Relaxed structures from a DFT study of Ga on S's site in free-standing monolayer GaS

They can include metastable forms and reference structures, such as a clean host or a free molecule. Learned potentials proposed many of the starting structures, and made any amorphous part.

A slab (Ga73S71, charge +1), relaxed in HSE06:
144
Lattice="21.5908 0 0 -10.7954 18.6982 0 0 0 21" pbc="T T F"
S -8.927 17.593 8.09
S 8.927 17.593 8.09
S 3.635 2.058 8.184
S 7.207 2.079 8.213
S 10.795 2.078 8.216
S 14.384 2.079 8.213
S 17.956 2.058 8.185
S -1.794 5.247 8.199
S 1.794 5.247 8.2
S 5.391 5.193 8.242
S 8.996 5.192 8.21
S 12.595 5.192 8.21
S 16.2 5.193 8.241
S -3.598 8.323 8.213
S 3.598 8.323 8.213
S 7.194 8.305 8.205
S 10.795 8.302 8.2
S 14.397 8.305 8.205
S -5.387 11.418 8.201
S -1.795 11.429 8.217
S 1.795 11.429 8.217
S 5.387 11.418 8.201
S 8.992 11.412 8.188
S 12.599 11.412 8.188
S -7.169 14.507 8.178
S -3.59 14.542 8.207
S 0 14.546 8.213
S 3.59 14.542 8.207
S 7.169 14.507 8.179
S 10.795 14.528 8.207
S -5.398 17.661 8.237
S -1.798 17.662 8.213
S 1.798 17.661 8.214
S 5.398 17.661 8.237
S 0 8.31 8.26
S 0.001 2.021 8.851
Ga -8.956 15.535 9.242
Ga 8.956 15.535 9.242
Ga 10.795 18.27 9.245
Ga 7.21 0.003 9.286
Ga 10.795 0 9.283
Ga 14.381 0.003 9.286
Ga 5.431 3.111 9.293
Ga 9.005 3.121 9.283
Ga 12.586 3.121 9.283
Ga 16.16 3.11 9.293
Ga 2 3.234 9.27
Ga 19.592 3.234 9.27
Ga 0 6.247 9.327
Ga 7.211 6.239 9.282
Ga 10.796 6.233 9.275
Ga 14.38 6.239 9.282
Ga -3.615 6.272 9.297
Ga 3.615 6.273 9.297
Ga 8.999 9.342 9.266
Ga 12.592 9.342 9.266
Ga -1.811 9.367 9.297
Ga 1.811 9.367 9.297
Ga 5.407 9.354 9.276
Ga 16.184 9.354 9.276
Ga 7.192 12.441 9.262
Ga 10.795 12.435 9.255
Ga 14.399 12.441 9.262
Ga -3.598 12.467 9.277
Ga 0 12.474 9.285
Ga 3.598 12.467 9.277
Ga -5.393 15.561 9.273
Ga -1.797 15.583 9.28
Ga 1.797 15.583 9.28
Ga 5.393 15.562 9.273
Ga -7.217 18.675 9.275
Ga 7.217 18.675 9.275
Ga 0 2.041 11.392
Ga 7.206 0.005 11.745
Ga 10.796 0.001 11.746
Ga 14.385 0.005 11.745
Ga 9.007 3.123 11.746
Ga 12.584 3.123 11.746
Ga 7.218 6.245 11.743
Ga 10.796 6.236 11.738
Ga 14.373 6.245 11.743
Ga 9.002 9.346 11.729
Ga 12.59 9.346 11.729
Ga 5.416 9.369 11.739
Ga 16.175 9.369 11.738
Ga 7.196 12.447 11.724
Ga 10.796 12.437 11.714
Ga 14.395 12.447 11.724
Ga -3.602 12.475 11.741
Ga 0 12.481 11.746
Ga 3.602 12.475 11.741
Ga -8.961 15.534 11.715
Ga 8.961 15.534 11.715
Ga -5.4 15.568 11.734
Ga -1.798 15.587 11.742
Ga 1.798 15.587 11.742
Ga 5.4 15.568 11.734
Ga 10.795 18.319 11.7
Ga -7.233 18.696 11.748
Ga 7.232 18.696 11.748
Ga 5.439 3.116 11.762
Ga 16.152 3.116 11.762
Ga 2.092 3.366 11.763
Ga 19.497 3.365 11.762
Ga -3.637 6.308 11.766
Ga 0 6.257 11.795
Ga 3.637 6.308 11.766
Ga -1.813 9.38 11.757
Ga 1.813 9.38 11.757
S 7.219 2.077 12.827
S 10.796 2.079 12.814
S 14.372 2.077 12.828
S 5.409 5.205 12.807
S 9.002 5.197 12.813
S 12.589 5.197 12.813
S 16.182 5.205 12.806
S 0 8.343 12.816
S 7.204 8.317 12.807
S 10.796 8.311 12.801
S 14.387 8.317 12.807
S -3.62 8.361 12.834
S 3.621 8.361 12.835
S -5.401 11.434 12.806
S -1.801 11.449 12.817
S 1.801 11.449 12.817
S 5.401 11.434 12.806
S 8.998 11.42 12.794
S 12.593 11.42 12.794
S -7.182 14.509 12.804
S 7.182 14.509 12.804
S 10.796 14.528 12.751
S -3.6 14.551 12.807
S 0 14.554 12.812
S 3.6 14.552 12.807
S -5.413 17.665 12.778
S -1.8 17.661 12.813
S 1.8 17.661 12.813
S 5.413 17.665 12.778
S 3.631 2.077 12.867
S 17.959 2.076 12.867
S -1.839 5.305 12.91
S 1.839 5.307 12.91
S -8.961 17.576 12.857
S 8.96 17.576 12.858

A slab (Ga73S71, net moment 1 μB), relaxed in HSE06:
144
Lattice="21.5908 0 0 -10.7954 18.6982 0 0 0 21" pbc="T T F"
S 9.006 5.193 8.149
S 7.203 8.312 8.141
S 10.805 8.307 8.146
S 5.393 11.432 8.142
S 9 11.426 8.144
S 3.621 2.075 8.166
S 7.21 2.077 8.162
S 10.805 2.074 8.161
S 14.404 2.075 8.179
S 18.002 2.064 8.222
S -1.783 5.191 8.223
S 1.806 5.223 8.157
S 5.401 5.195 8.172
S 12.607 5.19 8.161
S 16.21 5.184 8.2
S -3.591 8.302 8.182
S 0 8.302 8.205
S 3.602 8.327 8.152
S 14.404 8.304 8.163
S -5.391 11.422 8.166
S -1.801 11.424 8.174
S 1.793 11.429 8.166
S 12.601 11.423 8.154
S -7.193 14.537 8.169
S -3.603 14.546 8.173
S -0.005 14.545 8.168
S 3.593 14.547 8.166
S 7.186 14.537 8.156
S 10.796 14.545 8.178
S -8.987 17.649 8.179
S 8.976 17.647 8.168
S -5.411 17.667 8.203
S -1.804 17.661 8.171
S 1.8 17.66 8.172
S 5.403 17.663 8.206
S 0.05 2.058 8.417
Ga 7.198 0.008 9.244
Ga 10.792 0 9.234
Ga 14.387 0 9.25
Ga 5.414 3.113 9.238
Ga 9.007 3.119 9.223
Ga 12.597 3.116 9.231
Ga 7.209 6.238 9.216
Ga 10.802 6.233 9.217
Ga 14.397 6.232 9.238
Ga 3.606 6.256 9.228
Ga -5.395 9.348 9.235
Ga 9.003 9.347 9.208
Ga 12.599 9.346 9.219
Ga 1.81 9.356 9.239
Ga 5.408 9.358 9.209
Ga -7.194 12.459 9.228
Ga -3.6 12.468 9.237
Ga -0.003 12.469 9.235
Ga 3.599 12.465 9.224
Ga 7.196 12.456 9.211
Ga 10.798 12.457 9.221
Ga -8.987 15.575 9.247
Ga -5.403 15.579 9.246
Ga -1.804 15.584 9.237
Ga 1.794 15.582 9.235
Ga 5.395 15.569 9.24
Ga 8.981 15.568 9.234
Ga 3.582 0.014 9.266
Ga 16.19 3.109 9.267
Ga 19.78 3.123 9.285
Ga 1.932 3.198 9.323
Ga -3.593 6.237 9.27
Ga 0.028 6.228 9.279
Ga -1.802 9.353 9.251
Ga 10.79 18.569 9.324
Ga 7.21 18.679 9.282
Ga 3.567 0.024 11.735
Ga 7.196 0.01 11.704
Ga 10.785 0 11.696
Ga 5.446 3.121 11.701
Ga 9.012 3.121 11.684
Ga 12.579 3.118 11.692
Ga 16.133 3.112 11.73
Ga 0.024 6.242 11.746
Ga 7.218 6.244 11.675
Ga 10.8 6.236 11.679
Ga 14.385 6.239 11.699
Ga -3.621 6.277 11.732
Ga 3.643 6.311 11.691
Ga 9.005 9.346 11.67
Ga 12.595 9.347 11.681
Ga -5.405 9.36 11.696
Ga -1.805 9.366 11.711
Ga 1.814 9.366 11.701
Ga 5.418 9.372 11.669
Ga 7.187 12.437 11.671
Ga 10.796 12.446 11.68
Ga -3.602 12.473 11.699
Ga -0.004 12.473 11.696
Ga 3.597 12.464 11.687
Ga 14.397 12.454 11.689
Ga 8.948 15.505 11.697
Ga 12.611 15.548 11.709
Ga -5.406 15.579 11.706
Ga -1.806 15.585 11.698
Ga 1.788 15.579 11.696
Ga 5.385 15.558 11.702
Ga 3.574 18.694 11.71
Ga 7.188 18.67 11.749
Ga 19.551 3.233 11.754
Ga 1.995 3.323 11.789
Ga 10.694 18.435 11.791
Ga 0.071 2.048 12.347
S 5.424 5.217 12.743
S 9.008 5.2 12.748
S 7.209 8.32 12.74
S 10.798 8.31 12.745
S 8.994 11.414 12.742
S 3.697 2.099 12.823
S 7.241 2.085 12.772
S 10.794 2.078 12.762
S 14.347 2.07 12.789
S 17.894 2.059 12.844
S 12.588 5.196 12.758
S 16.177 5.202 12.78
S -1.828 5.265 12.837
S -3.613 8.348 12.79
S 0.002 8.339 12.77
S 14.389 8.315 12.76
S 3.637 8.375 12.766
S -5.399 11.428 12.765
S -1.802 11.442 12.77
S 1.797 11.441 12.762
S 5.397 11.427 12.752
S 12.595 11.416 12.752
S -7.184 14.509 12.776
S -3.601 14.547 12.768
S -0.008 14.546 12.765
S 3.581 14.535 12.762
S 7.158 14.479 12.769
S 10.787 14.514 12.75
S -8.975 17.584 12.822
S 5.364 17.639 12.773
S -5.405 17.665 12.76
S -1.804 17.659 12.766
S 1.78 17.652 12.769
S 1.887 5.362 12.853
S 8.886 17.503 12.859

A slab (Ga73S71, net moment 1 μB), relaxed in HSE06:
144
Lattice="21.5908 0 0 -10.7954 18.6982 0 0 0 21" pbc="T T F"
S 0 2.045 7.519
S -1.788 5.227 7.631
S 1.788 5.222 7.637
S 3.579 2.072 7.673
S 7.176 2.086 7.741
S 10.797 2.087 7.745
S 14.417 2.087 7.741
S 18.013 2.073 7.668
S 5.388 5.184 7.708
S 8.992 5.183 7.732
S 12.599 5.183 7.731
S 16.203 5.184 7.707
S -3.595 8.323 7.684
S 3.595 8.32 7.687
S 7.192 8.292 7.711
S 10.796 8.287 7.717
S 14.4 8.293 7.71
S 0.001 8.353 7.66
S -5.394 11.425 7.694
S 5.394 11.423 7.695
S 8.993 11.402 7.698
S 12.599 11.402 7.698
S -1.8 11.455 7.69
S 1.802 11.454 7.69
S -7.191 14.529 7.688
S 7.192 14.528 7.686
S 10.797 14.511 7.671
S -3.599 14.559 7.704
S 0.001 14.569 7.706
S 3.601 14.558 7.704
S -8.989 17.632 7.658
S 8.992 17.631 7.657
S -5.397 17.662 7.691
S -1.8 17.678 7.717
S 1.803 17.678 7.717
S 5.399 17.662 7.689
Ga 0.002 0.013 8.671
Ga -1.736 3.121 8.654
Ga 1.736 3.116 8.662
Ga -3.578 6.238 8.737
Ga 3.578 6.235 8.741
Ga 0 6.27 8.716
Ga -1.796 9.372 8.744
Ga 1.798 9.372 8.745
Ga 9.003 15.559 8.734
Ga 12.589 15.56 8.736
Ga -7.21 18.691 8.738
Ga 7.212 18.692 8.733
Ga 7.185 0 8.783
Ga 10.797 0.004 8.794
Ga 14.409 -0.001 8.782
Ga 5.347 3.109 8.78
Ga 8.983 3.112 8.806
Ga 12.609 3.112 8.806
Ga 16.247 3.109 8.777
Ga 7.183 6.218 8.783
Ga 10.796 6.217 8.794
Ga 14.408 6.219 8.782
Ga -5.391 9.348 8.761
Ga 5.392 9.346 8.763
Ga 8.992 9.329 8.774
Ga 12.599 9.329 8.773
Ga 10.796 12.441 8.754
Ga -3.602 12.479 8.762
Ga 0.001 12.487 8.761
Ga 3.603 12.478 8.762
Ga 7.196 12.453 8.759
Ga 14.396 12.454 8.759
Ga -5.406 15.589 8.763
Ga -1.802 15.598 8.775
Ga 1.804 15.598 8.775
Ga 5.408 15.588 8.761
Ga 1.398 3.135 11.115
Ga -1.4 3.154 11.104
Ga 0.007 0.034 11.16
Ga 3.538 0.007 11.196
Ga 7.163 0.007 11.243
Ga 14.431 0.007 11.242
Ga 18.057 0.005 11.19
Ga 5.251 3.113 11.245
Ga 16.341 3.116 11.243
Ga -3.563 6.236 11.197
Ga 3.56 6.229 11.202
Ga 7.17 6.211 11.245
Ga 14.421 6.212 11.244
Ga 0 6.306 11.183
Ga -5.387 9.346 11.222
Ga 5.386 9.343 11.224
Ga 8.99 9.324 11.235
Ga 12.602 9.325 11.235
Ga -1.799 9.381 11.206
Ga 1.8 9.381 11.207
Ga 7.195 12.449 11.221
Ga 10.796 12.431 11.216
Ga -3.605 12.485 11.223
Ga 0.001 12.492 11.222
Ga 3.607 12.484 11.223
Ga 14.396 12.451 11.22
Ga 9.008 15.535 11.193
Ga 12.585 15.54 11.195
Ga -5.42 15.599 11.226
Ga -1.806 15.603 11.237
Ga 1.809 15.603 11.236
Ga 5.423 15.599 11.225
Ga 10.797 0.007 11.255
Ga 8.959 3.11 11.268
Ga 12.634 3.111 11.268
Ga 10.796 6.213 11.256
S 3.311 2.097 12.204
S 18.291 2.096 12.201
S -1.753 5.206 12.229
S 1.747 5.197 12.23
S -9.026 17.621 12.242
S 9.029 17.62 12.235
S 7.103 2.086 12.298
S 10.797 2.084 12.318
S 14.492 2.087 12.297
S 5.34 5.188 12.297
S 8.978 5.19 12.322
S 12.614 5.19 12.322
S 16.252 5.19 12.295
S -3.579 8.315 12.274
S 3.578 8.312 12.275
S 7.179 8.296 12.298
S 10.796 8.297 12.306
S 14.413 8.297 12.297
S 0 8.359 12.276
S -5.393 11.424 12.289
S 5.394 11.423 12.29
S 8.993 11.407 12.289
S 12.599 11.407 12.289
S -1.802 11.453 12.283
S 1.803 11.453 12.284
S -7.205 14.528 12.283
S 7.206 14.527 12.283
S 10.796 14.508 12.277
S -3.614 14.564 12.29
S 0.001 14.566 12.296
S 3.617 14.565 12.29
S -5.45 17.684 12.288
S -1.816 17.678 12.309
S 1.82 17.678 12.309
S 5.455 17.685 12.286
Ga -0.113 1.731 13.481

A slab (Ga73S71, charge -1), relaxed in r2SCAN+rVV10:
144
Lattice="21.4627 0 0 -10.7314 18.5873 0 0 0 21" pbc="T T F"
S 10.732 2.06 8.145
S 8.94 5.161 8.142
S 12.524 5.161 8.142
S 7.152 8.259 8.142
S 10.732 8.261 8.133
S 14.312 8.259 8.142
S -5.36 11.362 8.145
S 5.362 11.362 8.145
S 8.944 11.363 8.142
S 12.52 11.363 8.143
S 3.575 2.057 8.201
S 7.155 2.062 8.164
S 14.31 2.062 8.164
S 17.891 2.057 8.202
S -1.779 5.163 8.201
S 1.781 5.164 8.2
S 5.353 5.155 8.185
S 16.112 5.155 8.185
S 0.001 8.24 8.215
S -3.574 8.262 8.164
S 3.576 8.262 8.163
S -1.785 11.355 8.163
S 1.787 11.355 8.163
S -7.151 14.459 8.164
S -3.578 14.461 8.164
S 0.001 14.457 8.161
S 3.58 14.461 8.164
S 7.153 14.459 8.164
S 10.732 14.473 8.186
S -8.938 17.562 8.205
S -5.383 17.565 8.217
S -1.792 17.554 8.164
S 1.794 17.554 8.163
S 5.385 17.565 8.216
S 8.941 17.562 8.205
S 0.001 2.065 8.509
Ga 10.732 -0.001 9.23
Ga 8.945 3.096 9.221
Ga 12.519 3.096 9.221
Ga 7.151 6.193 9.224
Ga 10.732 6.195 9.21
Ga 14.314 6.193 9.225
Ga -5.364 9.296 9.221
Ga 5.366 9.296 9.22
Ga 8.943 9.294 9.21
Ga 12.521 9.294 9.21
Ga -7.151 12.391 9.221
Ga -3.576 12.391 9.23
Ga 0.001 12.39 9.235
Ga 3.578 12.391 9.23
Ga 7.153 12.391 9.221
Ga 10.732 12.397 9.226
Ga -1.789 15.49 9.235
Ga 1.791 15.49 9.235
Ga 3.551 0.015 9.309
Ga 7.155 0.005 9.252
Ga 14.31 0.005 9.252
Ga 17.914 0.015 9.308
Ga 5.36 3.081 9.262
Ga 16.105 3.082 9.262
Ga -3.56 6.197 9.262
Ga 0.001 6.164 9.306
Ga 3.561 6.198 9.26
Ga -1.793 9.291 9.252
Ga 1.794 9.291 9.252
Ga -8.932 15.503 9.263
Ga -5.37 15.486 9.252
Ga 5.372 15.487 9.252
Ga 8.934 15.502 9.262
Ga 1.887 3.154 9.425
Ga 19.58 3.153 9.427
Ga 10.733 18.479 9.432
Ga 10.732 6.199 11.646
Ga 8.946 9.292 11.646
Ga 12.518 9.291 11.646
Ga 7.168 0.004 11.688
Ga 10.732 -0.002 11.669
Ga 14.296 0.004 11.688
Ga 5.416 3.086 11.698
Ga 8.962 3.098 11.656
Ga 12.501 3.099 11.656
Ga 16.047 3.086 11.698
Ga -3.592 6.244 11.698
Ga 3.593 6.244 11.697
Ga 7.163 6.2 11.659
Ga 14.302 6.2 11.66
Ga -5.375 9.31 11.656
Ga -1.798 9.302 11.687
Ga 1.8 9.302 11.688
Ga 5.377 9.309 11.655
Ga -7.144 12.374 11.656
Ga -3.575 12.392 11.669
Ga 0.001 12.394 11.671
Ga 3.577 12.392 11.669
Ga 7.146 12.374 11.656
Ga 10.732 12.382 11.66
Ga -8.907 15.45 11.699
Ga -5.362 15.476 11.688
Ga -1.785 15.488 11.672
Ga 1.787 15.488 11.672
Ga 5.364 15.476 11.688
Ga 8.909 15.45 11.698
Ga 3.559 0.011 11.758
Ga 17.905 0.01 11.757
Ga 0.001 6.173 11.755
Ga 1.952 3.192 11.877
Ga 19.509 3.193 11.879
Ga 10.733 18.396 11.886
Ga -0.002 2.065 12.459
S 10.732 2.065 12.74
S 5.392 5.178 12.744
S 8.955 5.168 12.727
S 12.509 5.168 12.728
S 16.073 5.178 12.745
S 7.165 8.268 12.727
S 10.732 8.261 12.722
S 14.299 8.268 12.728
S 8.942 11.346 12.728
S 12.522 11.346 12.728
S -5.364 11.358 12.74
S 5.366 11.358 12.74
S 10.732 14.427 12.746
S 0.001 14.456 12.746
S 7.222 2.066 12.764
S 14.242 2.066 12.764
S -3.611 8.318 12.763
S 0.001 8.291 12.757
S 3.612 8.318 12.763
S -1.787 11.373 12.75
S 1.789 11.373 12.75
S -7.12 14.397 12.764
S -3.563 14.45 12.751
S 3.565 14.45 12.75
S 7.122 14.397 12.764
S -5.338 17.539 12.758
S -1.775 17.547 12.751
S 1.777 17.546 12.751
S 5.34 17.539 12.759
S 3.736 2.058 12.866
S 17.728 2.058 12.866
S -1.86 5.304 12.865
S 1.862 5.304 12.864
S -8.855 17.419 12.867
S 8.857 17.419 12.867

A slab (Ga73S71, charge -1), relaxed in HSE06:
144
Lattice="21.5908 0 0 -10.7954 18.6982 0 0 0 21" pbc="T T F"
S 10.795 2.072 8.141
S 8.993 5.192 8.137
S 12.598 5.192 8.137
S 7.193 8.309 8.137
S 10.795 8.311 8.128
S 14.397 8.309 8.137
S -5.392 11.43 8.141
S 5.392 11.43 8.141
S 8.996 11.431 8.138
S 12.595 11.431 8.137
S 3.594 2.071 8.2
S 7.196 2.074 8.159
S 14.395 2.074 8.16
S 17.998 2.071 8.201
S -1.791 5.194 8.201
S 1.791 5.194 8.201
S 5.384 5.186 8.18
S 16.206 5.186 8.18
S -3.595 8.312 8.159
S 0 8.291 8.213
S 3.595 8.312 8.16
S -1.796 11.424 8.161
S 1.796 11.424 8.162
S -7.195 14.546 8.16
S -3.6 14.547 8.161
S 0 14.543 8.159
S 3.6 14.547 8.162
S 7.194 14.546 8.161
S 10.795 14.559 8.181
S -8.994 17.668 8.202
S -5.416 17.67 8.212
S -1.804 17.659 8.161
S 1.804 17.659 8.161
S 5.415 17.67 8.213
S 8.994 17.668 8.202
S 0 2.079 8.514
Ga 7.197 0.006 9.239
Ga 10.795 0 9.218
Ga 14.394 0.006 9.24
Ga 5.392 3.101 9.248
Ga 8.998 3.115 9.207
Ga 12.593 3.115 9.207
Ga 16.2 3.102 9.248
Ga -3.582 6.235 9.248
Ga 3.582 6.236 9.248
Ga 7.193 6.231 9.21
Ga 10.795 6.232 9.196
Ga 14.398 6.23 9.211
Ga -1.804 9.346 9.24
Ga 1.804 9.347 9.241
Ga 8.995 9.35 9.196
Ga 12.595 9.35 9.196
Ga -5.397 9.352 9.207
Ga 5.397 9.352 9.208
Ga -7.195 12.465 9.207
Ga -3.598 12.466 9.219
Ga 0 12.465 9.225
Ga 3.598 12.466 9.219
Ga 7.195 12.465 9.208
Ga 10.795 12.47 9.211
Ga -8.986 15.595 9.249
Ga -5.403 15.579 9.24
Ga -1.8 15.582 9.224
Ga 1.8 15.583 9.225
Ga 5.403 15.58 9.241
Ga 8.986 15.596 9.249
Ga 3.572 0.015 9.295
Ga 18.019 0.016 9.296
Ga 0 6.203 9.297
Ga 1.895 3.173 9.422
Ga 19.696 3.173 9.424
Ga 10.795 18.59 9.425
Ga 7.211 0.004 11.699
Ga 10.795 -0.001 11.681
Ga 14.38 0.004 11.7
Ga 5.45 3.106 11.708
Ga 9.016 3.117 11.666
Ga 12.575 3.118 11.666
Ga 16.141 3.106 11.708
Ga 7.206 6.238 11.669
Ga 10.795 6.236 11.656
Ga 14.385 6.238 11.67
Ga -3.616 6.283 11.708
Ga 3.615 6.282 11.708
Ga 8.999 9.348 11.656
Ga 12.592 9.348 11.656
Ga -5.408 9.366 11.666
Ga -1.81 9.359 11.7
Ga 1.81 9.359 11.701
Ga 5.408 9.366 11.667
Ga -7.188 12.448 11.666
Ga 7.188 12.448 11.667
Ga -3.598 12.466 11.681
Ga 0 12.469 11.685
Ga 3.597 12.466 11.681
Ga 10.795 12.455 11.67
Ga -8.961 15.541 11.709
Ga 8.962 15.542 11.709
Ga -5.394 15.568 11.699
Ga -1.796 15.58 11.685
Ga 1.796 15.58 11.685
Ga 5.394 15.568 11.701
Ga 3.583 0.01 11.768
Ga 18.008 0.009 11.77
Ga 0 6.214 11.77
Ga 1.968 3.213 11.901
Ga 19.622 3.214 11.904
Ga 10.796 18.504 11.907
Ga 0 2.078 12.505
S 10.795 2.078 12.743
S 5.425 5.21 12.745
S 9.008 5.199 12.729
S 12.582 5.199 12.729
S 16.166 5.21 12.746
S 7.207 8.318 12.729
S 10.795 8.31 12.723
S 14.383 8.318 12.73
S -5.398 11.427 12.743
S 5.397 11.427 12.743
S 8.995 11.414 12.73
S 12.596 11.414 12.729
S 10.796 14.511 12.747
S 7.265 2.079 12.766
S 14.325 2.079 12.766
S 0 8.344 12.762
S -3.634 8.369 12.766
S 3.634 8.368 12.766
S -1.799 11.442 12.755
S 1.799 11.442 12.755
S -7.163 14.483 12.766
S -3.585 14.536 12.754
S 0 14.543 12.751
S 3.585 14.536 12.755
S 7.164 14.483 12.767
S -5.369 17.643 12.761
S 5.368 17.643 12.763
S -1.786 17.652 12.754
S 1.786 17.652 12.755
S 3.764 2.069 12.871
S 17.826 2.068 12.872
S -1.875 5.343 12.871
S 1.874 5.341 12.87
S -8.904 17.52 12.871
S 8.905 17.52 12.872

A slab (Ga73S71, charge -2, net moment 1 μB), relaxed in r2SCAN+rVV10:
144
Lattice="21.4627 0 0 -10.7314 18.5873 0 0 0 21" pbc="T T F"
S 10.733 8.261 7.946
S 7.146 2.062 7.985
S 10.732 2.061 7.961
S 14.319 2.062 7.984
S 5.348 5.152 7.998
S 8.938 5.16 7.958
S 12.527 5.16 7.958
S 16.117 5.152 7.999
S 0.001 8.238 8.03
S -3.568 8.254 7.985
S 3.57 8.254 7.985
S 7.15 8.256 7.958
S 14.315 8.256 7.958
S -5.361 11.361 7.961
S -1.786 11.353 7.98
S 1.787 11.353 7.98
S 5.362 11.361 7.96
S 8.945 11.365 7.957
S 12.52 11.365 7.957
S -7.155 14.466 7.984
S -3.58 14.461 7.98
S 0.001 14.457 7.976
S 3.581 14.461 7.979
S 7.157 14.467 7.983
S 10.732 14.478 7.997
S -5.384 17.566 8.031
S -1.794 17.556 7.979
S 1.795 17.555 7.979
S 5.386 17.566 8.031
S 3.55 2.061 8.065
S 17.915 2.062 8.066
S -1.771 5.14 8.066
S 1.772 5.14 8.066
S -8.953 17.581 8.066
S 8.955 17.581 8.064
S 0.001 2.066 8.304
Ga 10.732 0 9.044
Ga 8.938 3.092 9.037
Ga 12.527 3.093 9.037
Ga 7.14 6.186 9.041
Ga 10.732 6.192 9.023
Ga 14.325 6.187 9.042
Ga -5.357 9.291 9.037
Ga 5.359 9.292 9.036
Ga 8.941 9.295 9.022
Ga 12.524 9.295 9.022
Ga -7.151 12.399 9.036
Ga -3.576 12.392 9.045
Ga 0.001 12.388 9.05
Ga 3.578 12.392 9.044
Ga 7.153 12.399 9.035
Ga 10.732 12.409 9.04
Ga -1.791 15.491 9.05
Ga 1.792 15.491 9.049
Ga 7.147 0.004 9.072
Ga 14.317 0.005 9.072
Ga 5.343 3.083 9.091
Ga 16.121 3.082 9.092
Ga -3.551 6.183 9.092
Ga 3.554 6.183 9.091
Ga -1.787 9.284 9.073
Ga 1.789 9.284 9.073
Ga -8.94 15.517 9.091
Ga -5.373 15.494 9.072
Ga 5.374 15.494 9.071
Ga 8.942 15.517 9.09
Ga 3.552 0.015 9.155
Ga 17.913 0.015 9.154
Ga 0 6.166 9.155
Ga 1.832 3.122 9.35
Ga 19.633 3.122 9.352
Ga 10.732 18.541 9.351
Ga 7.162 0.003 11.51
Ga 10.732 -0.002 11.483
Ga 14.301 0.003 11.509
Ga 5.387 3.082 11.524
Ga 8.955 3.094 11.472
Ga 12.509 3.094 11.471
Ga 16.077 3.081 11.525
Ga -3.573 6.222 11.525
Ga 3.574 6.221 11.524
Ga 7.149 6.192 11.477
Ga 10.732 6.196 11.458
Ga 14.316 6.192 11.478
Ga -5.367 9.305 11.472
Ga -1.794 9.298 11.51
Ga 1.795 9.298 11.51
Ga 5.369 9.306 11.471
Ga 8.944 9.293 11.458
Ga 12.52 9.293 11.458
Ga -7.144 12.383 11.471
Ga -3.575 12.392 11.483
Ga 0.001 12.393 11.486
Ga 3.577 12.392 11.482
Ga 7.146 12.383 11.47
Ga 10.732 12.398 11.476
Ga -8.917 15.479 11.523
Ga -5.363 15.481 11.509
Ga -1.787 15.489 11.487
Ga 1.788 15.488 11.486
Ga 5.365 15.481 11.508
Ga 8.919 15.479 11.523
Ga 3.565 0.008 11.602
Ga 17.9 0.007 11.601
Ga 0.001 6.181 11.602
Ga 0.001 0.034 11.834
Ga -1.759 3.081 11.834
Ga 1.761 3.08 11.831
S 8.954 5.168 12.538
S 12.51 5.168 12.538
S 7.165 8.268 12.538
S 10.732 8.261 12.531
S 14.3 8.268 12.538
S 8.942 11.347 12.537
S 12.522 11.347 12.538
S 7.22 2.066 12.579
S 10.733 2.065 12.551
S 14.244 2.066 12.58
S 5.39 5.177 12.574
S 16.074 5.176 12.574
S -3.61 8.316 12.579
S 0.001 8.313 12.594
S 3.612 8.316 12.578
S -5.365 11.359 12.551
S -1.789 11.377 12.565
S 1.791 11.377 12.565
S 5.366 11.359 12.551
S -7.122 14.4 12.579
S -3.561 14.447 12.565
S 3.563 14.447 12.564
S 7.124 14.4 12.578
S 10.732 14.43 12.572
S 0.001 14.457 12.558
S -5.32 17.528 12.593
S -1.771 17.546 12.565
S 1.773 17.546 12.565
S 5.321 17.528 12.591
S 3.737 2.047 12.692
S 17.728 2.046 12.692
S -1.851 5.309 12.692
S 1.853 5.308 12.691
S -8.847 17.426 12.691
S 8.849 17.426 12.691
Ga 0.001 2.066 13.054
